Relaxed structures: Fd-3m Si(111) on R-3c Ga2O3(0001)

7 cells of Si(111) on 4 of Ga2O3(0001), with [12-3] along [1-210]; the film is strained by −1.9% and −1.9% in the plane and +1.0% along its normal. The learned potential PET-MAD placed the film on the substrate, for up to three pairs of terminations. DFT then relaxed up to 6 Å on each side of the interface, with the rest of the substrate held and the rest of the film rigid, and the same atoms of each slab alone.

The interface (Ga64H7O96Si112), relaxed in r2SCAN+rVV10:
279
Lattice="9.971 0 0 -4.9855 8.6351 0 0 0 56" pbc="T T F"
Ga 0 2.878 6.669
Ga 4.985 2.878 6.669
Ga -2.493 7.196 6.669
Ga 2.492 7.196 6.669
O 1.554 0.06 6.803
O 6.54 0.06 6.803
O 4.155 1.317 6.804
O 9.14 1.317 6.804
O 1.766 2.94 6.802
O 6.752 2.94 6.802
O -0.939 4.377 6.803
O 4.047 4.377 6.803
O 1.662 5.634 6.804
O 6.647 5.634 6.804
O -0.726 7.258 6.802
O 4.259 7.258 6.802
Ga 2.492 1.438 7.692
Ga 7.477 1.438 7.692
Ga -0.001 5.756 7.692
Ga 4.984 5.756 7.692
Ga -0.001 0 8.046
Ga 4.985 0 8.046
Ga -2.493 4.318 8.046
Ga 2.492 4.318 8.046
O 3.268 0.106 9.042
O 8.253 0.106 9.042
O 0.952 1.434 9.043
O 5.938 1.434 9.043
O 3.258 2.776 9.042
O 8.244 2.776 9.042
O 0.775 4.424 9.042
O 5.761 4.424 9.042
O -1.541 5.751 9.043
O 3.445 5.751 9.043
O 0.765 7.094 9.042
O 5.751 7.094 9.042
Ga -0.001 2.879 9.899
Ga 4.985 2.879 9.899
Ga -2.494 7.196 9.899
Ga 2.492 7.196 9.899
Ga 2.493 1.44 10.462
Ga 7.478 1.44 10.462
Ga 0 5.757 10.462
Ga 4.985 5.757 10.462
O -0.756 1.568 11.293
O 4.229 1.568 11.293
O 1.513 2.878 11.293
O 6.498 2.878 11.293
O -0.756 4.188 11.293
O 4.229 4.188 11.293
O -3.249 5.886 11.293
O 1.736 5.886 11.293
O -0.98 7.196 11.293
O 4.005 7.196 11.293
O -3.249 8.506 11.293
O 1.736 8.506 11.293
Ga 0 0 12.117
Ga 4.985 0 12.117
Ga -2.493 4.318 12.117
Ga 2.493 4.318 12.117
Ga 0 2.878 12.706
Ga 4.986 2.878 12.706
Ga -2.493 7.196 12.706
Ga 2.493 7.196 12.706
O 3.473 0 13.53
O 8.458 0 13.53
O 0.756 1.31 13.53
O 5.742 1.31 13.53
O -1.736 3.008 13.53
O 3.249 3.008 13.53
O 0.98 4.318 13.53
O 5.966 4.318 13.53
O -1.736 5.628 13.53
O 3.249 5.628 13.53
O -4.229 7.325 13.53
O 0.756 7.325 13.53
Ga 2.493 1.439 14.354
Ga 7.478 1.439 14.354
Ga 0 5.757 14.354
Ga 4.986 5.757 14.354
Ga 0 0 14.942
Ga 4.985 0 14.942
Ga -2.493 4.318 14.942
Ga 2.493 4.318 14.942
O 1.736 0.129 15.767
O 6.722 0.129 15.767
O 4.005 1.439 15.767
O 8.991 1.439 15.767
O 1.736 2.749 15.767
O 6.722 2.749 15.767
O -0.756 4.447 15.767
O 4.229 4.447 15.767
O 1.513 5.757 15.767
O 6.498 5.757 15.767
O -0.756 7.067 15.767
O 4.229 7.067 15.767
Ga 0 2.878 16.591
Ga 4.986 2.878 16.591
Ga -2.493 7.196 16.591
Ga 2.493 7.196 16.591
Ga 2.493 1.439 17.179
Ga 7.478 1.439 17.179
Ga 0 5.757 17.179
Ga 4.986 5.757 17.179
O 0.76 1.602 17.987
O 5.72 1.562 18.048
O -1.574 2.892 18.046
O 0.724 4.173 18.01
O 5.753 4.17 18.038
O -1.726 5.926 17.986
O -3.986 7.188 17.974
O 1.017 7.158 17.995
O -1.699 8.55 18.021
O 3.226 8.492 17.969
O 3.454 2.888 18.089
O 3.265 5.82 18.059
Ga 9.963 0.005 18.751
Ga -2.458 4.395 18.791
Ga 0.046 8.564 18.779
Ga 2.412 4.31 18.856
Ga 4.995 2.877 19.373
Ga -2.498 7.186 19.429
Ga 0.001 2.895 19.454
Ga 2.47 7.179 19.454
O 1.525 0.01 20.117
O -0.749 1.303 20.114
O 4.227 7.309 20.11
O 6.465 0.053 20.242
O -0.952 4.364 20.221
O 6.707 5.549 20.23
O -0.734 7.351 20.164
O 1.679 5.585 20.251
O 1.768 3.051 20.39
O 4.28 1.585 20.649
O 6.5 2.889 20.626
O 4.236 4.132 20.617
Ga 7.621 1.411 21.133
Ga 4.918 5.836 21.097
Ga 2.445 1.32 21.161
Ga -0.048 5.846 21.191
Ga -4.964 8.604 21.552
Ga -2.416 4.337 21.67
Ga 0.045 8.571 21.683
Ga 2.343 4.324 21.809
Ga 5 2.852 22.192
O 3.299 0.061 22.297
O 8.29 0.104 22.3
O 0.979 1.38 22.319
O 8.315 2.776 22.281
O 3.42 5.708 22.287
O 5.732 7.048 22.272
O -1.55 5.795 22.43
O 0.869 7.066 22.432
O 5.72 1.219 23.038
O 0.696 4.424 23.015
Ga -2.57 7.265 23.048
O 3.27 3.041 23.061
O 6.094 4.187 23.068
Ga 2.664 7.19 23.082
Ga -0.108 2.567 23.207
Si 0.254 5.307 24.592
Si 5.776 0.737 24.723
Si 3.048 3.05 24.795
Si 6.423 4.276 24.771
Si 3.573 6.839 25.202
Si -2.699 7.899 25.247
Si -0.554 1.835 25.329
Si -0.438 7.482 25.514
Si -1.354 3.968 25.68
Si 2.25 5.041 25.747
Si 7.825 0.267 25.822
Si 1.66 1.429 25.789
Si 5.097 2.663 25.777
Si 5.751 6.287 25.788
Si -0.502 7.57 27.954
Si 7.903 0.26 28.147
Si 1.62 1.441 28.121
Si 5.101 2.666 28.126
Si -1.33 3.989 28.056
Si 2.229 5.087 28.101
Si 5.785 6.321 28.121
Si 3.739 0.964 28.895
Si 7.248 2.326 28.917
Si 0.797 3.475 28.907
Si 4.362 4.703 28.929
Si -2.005 6.024 28.894
Si 1.561 7.175 28.913
Si -4.867 8.435 28.865
Si 3.683 1.027 31.255
Si 7.244 2.26 31.255
Si 0.834 3.494 31.255
Si 4.395 4.728 31.255
Si -2.015 5.961 31.255
Si 1.546 7.195 31.255
Si -4.864 8.428 31.255
Si 5.819 0.616 32.07
Si -0.591 1.849 32.07
Si 2.97 3.083 32.07
Si 6.531 4.317 32.07
Si 0.121 5.55 32.07
Si 3.682 6.784 32.07
Si -2.728 8.017 32.07
Si 5.819 0.616 34.421
Si -0.591 1.849 34.421
Si 2.97 3.083 34.421
Si 6.531 4.316 34.421
Si 0.121 5.55 34.421
Si 3.683 6.784 34.421
Si -2.727 8.017 34.421
Si 7.955 0.205 35.237
Si 1.546 1.438 35.237
Si 5.107 2.672 35.237
Si -1.303 3.905 35.237
Si 2.258 5.139 35.237
Si 5.819 6.373 35.237
Si -0.591 7.606 35.237
Si 7.956 0.204 37.588
Si 1.546 1.438 37.588
Si 5.107 2.672 37.588
Si -1.303 3.905 37.588
Si 2.258 5.139 37.588
Si 5.819 6.372 37.588
Si -0.591 7.606 37.588
Si 3.682 1.027 38.403
Si 7.243 2.261 38.403
Si 0.833 3.494 38.403
Si 4.394 4.728 38.403
Si -2.015 5.961 38.403
Si 1.546 7.195 38.403
Si -4.864 8.428 38.403
Si 3.683 1.027 40.755
Si 7.244 2.26 40.755
Si 0.834 3.494 40.755
Si 4.395 4.728 40.755
Si -2.015 5.961 40.755
Si 1.546 7.195 40.755
Si -4.864 8.428 40.755
Si 5.819 0.616 41.57
Si -0.591 1.849 41.57
Si 2.97 3.083 41.57
Si 6.531 4.317 41.57
Si 0.121 5.55 41.57
Si 3.682 6.784 41.57
Si -2.728 8.017 41.57
Si 5.827 0.621 43.915
Si -0.583 1.855 43.915
Si 2.978 3.088 43.915
Si 6.539 4.322 43.915
Si 0.13 5.555 43.915
Si 3.691 6.789 43.915
Si -2.719 8.022 43.915
Si 7.965 0.209 44.724
Si 1.555 1.443 44.724
Si 5.116 2.677 44.724
Si -1.294 3.91 44.724
Si 2.267 5.144 44.724
Si 5.828 6.378 44.724
Si -0.582 7.611 44.724
Si 7.967 0.213 47.07
Si 1.557 1.447 47.07
Si 5.118 2.681 47.07
Si -1.292 3.914 47.07
Si 2.269 5.148 47.07
Si 5.83 6.381 47.07
Si -0.58 7.615 47.07
Si 3.694 1.037 47.858
Si 7.255 2.27 47.858
Si 0.845 3.504 47.858
Si 4.406 4.737 47.858
Si -2.004 5.971 47.858
Si 1.558 7.205 47.858
Si -4.852 8.438 47.858
H 3.698 1.038 49.352
H 7.259 2.272 49.352
H 0.849 3.505 49.352
H 4.41 4.739 49.352
H -2 5.972 49.352
H 1.561 7.206 49.352
H -4.848 8.44 49.352

The strained slab of Fd-3m Si(111) alone (H7Si112), relaxed in r2SCAN+rVV10:
119
Lattice="9.971 0 0 -4.9855 8.6351 0 0 0 38.4" pbc="T T F"
Si 0.146 5.529 6.637
Si 5.806 0.563 7.437
Si -0.562 1.885 7.411
Si 2.973 3.125 7.402
Si 6.61 4.291 7.416
Si 3.654 6.754 7.365
Si -2.665 7.971 7.419
Si -1.147 4.035 7.883
Si 2.093 5.172 7.883
Si -0.508 7.402 7.87
Si 7.98 0.205 7.971
Si 1.587 1.419 7.97
Si 5.123 2.663 7.99
Si 5.815 6.346 7.956
Si 7.952 0.193 10.342
Si 1.546 1.441 10.342
Si -1.296 3.902 10.261
Si 2.262 5.13 10.259
Si 5.833 6.362 10.332
Si -0.581 7.598 10.252
Si 5.111 2.664 10.353
Si 3.69 1.001 11.109
Si 7.264 2.266 11.111
Si 0.834 3.505 11.113
Si 4.385 4.728 11.111
Si -1.992 5.955 11.109
Si 1.543 7.174 11.111
Si -4.859 8.42 11.121
Si 3.693 1.021 13.468
Si 7.254 2.255 13.468
Si 0.844 3.489 13.468
Si 4.405 4.722 13.468
Si -2.005 5.956 13.468
Si 1.556 7.189 13.468
Si -4.853 8.423 13.468
Si 5.83 0.61 14.283
Si -0.58 1.844 14.283
Si 2.981 3.077 14.283
Si 6.542 4.311 14.283
Si 0.132 5.545 14.283
Si 3.693 6.778 14.283
Si -2.717 8.012 14.283
Si 5.83 0.61 16.635
Si -0.58 1.844 16.635
Si 2.981 3.077 16.635
Si 6.542 4.311 16.635
Si 0.132 5.544 16.635
Si 3.693 6.778 16.635
Si -2.717 8.012 16.635
Si 7.966 0.199 17.45
Si 1.556 1.433 17.45
Si 5.117 2.666 17.45
Si -1.293 3.9 17.45
Si 2.268 5.133 17.45
Si 5.83 6.367 17.45
Si -0.58 7.601 17.45
Si 7.966 0.199 19.801
Si 1.556 1.433 19.801
Si 5.117 2.666 19.801
Si -1.292 3.9 19.801
Si 2.269 5.133 19.801
Si 5.83 6.367 19.801
Si -0.58 7.6 19.801
Si 3.693 1.021 20.617
Si 7.254 2.255 20.617
Si 0.844 3.489 20.617
Si 4.405 4.722 20.617
Si -2.005 5.956 20.617
Si 1.556 7.189 20.617
Si -4.854 8.423 20.617
Si 3.693 1.021 22.968
Si 7.254 2.255 22.968
Si 0.844 3.489 22.968
Si 4.405 4.722 22.968
Si -2.005 5.956 22.968
Si 1.556 7.189 22.968
Si -4.853 8.423 22.968
Si 5.83 0.61 23.783
Si -0.58 1.844 23.783
Si 2.981 3.077 23.783
Si 6.542 4.311 23.783
Si 0.132 5.545 23.783
Si 3.693 6.778 23.783
Si -2.717 8.012 23.783
Si 5.838 0.615 26.128
Si -0.572 1.849 26.128
Si 2.989 3.083 26.128
Si 6.55 4.316 26.128
Si 0.14 5.55 26.128
Si 3.701 6.783 26.128
Si -2.709 8.017 26.128
Si 7.975 0.204 26.938
Si 1.565 1.438 26.938
Si 5.126 2.671 26.938
Si -1.284 3.905 26.938
Si 2.278 5.138 26.938
Si 5.839 6.372 26.938
Si -0.571 7.605 26.938
Si 7.977 0.208 29.283
Si 1.568 1.441 29.283
Si 5.129 2.675 29.283
Si -1.281 3.909 29.283
Si 2.28 5.142 29.283
Si 5.841 6.376 29.283
Si -0.569 7.609 29.283
Si 3.705 1.031 30.071
Si 7.266 2.265 30.071
Si 0.856 3.498 30.071
Si 4.417 4.732 30.071
Si -1.993 5.965 30.071
Si 1.568 7.199 30.071
Si -4.842 8.433 30.071
H 3.709 1.032 31.565
H 7.27 2.266 31.565
H 0.86 3.5 31.565
H 4.421 4.733 31.565
H -1.989 5.967 31.565
H 1.572 7.2 31.565
H -4.838 8.434 31.565
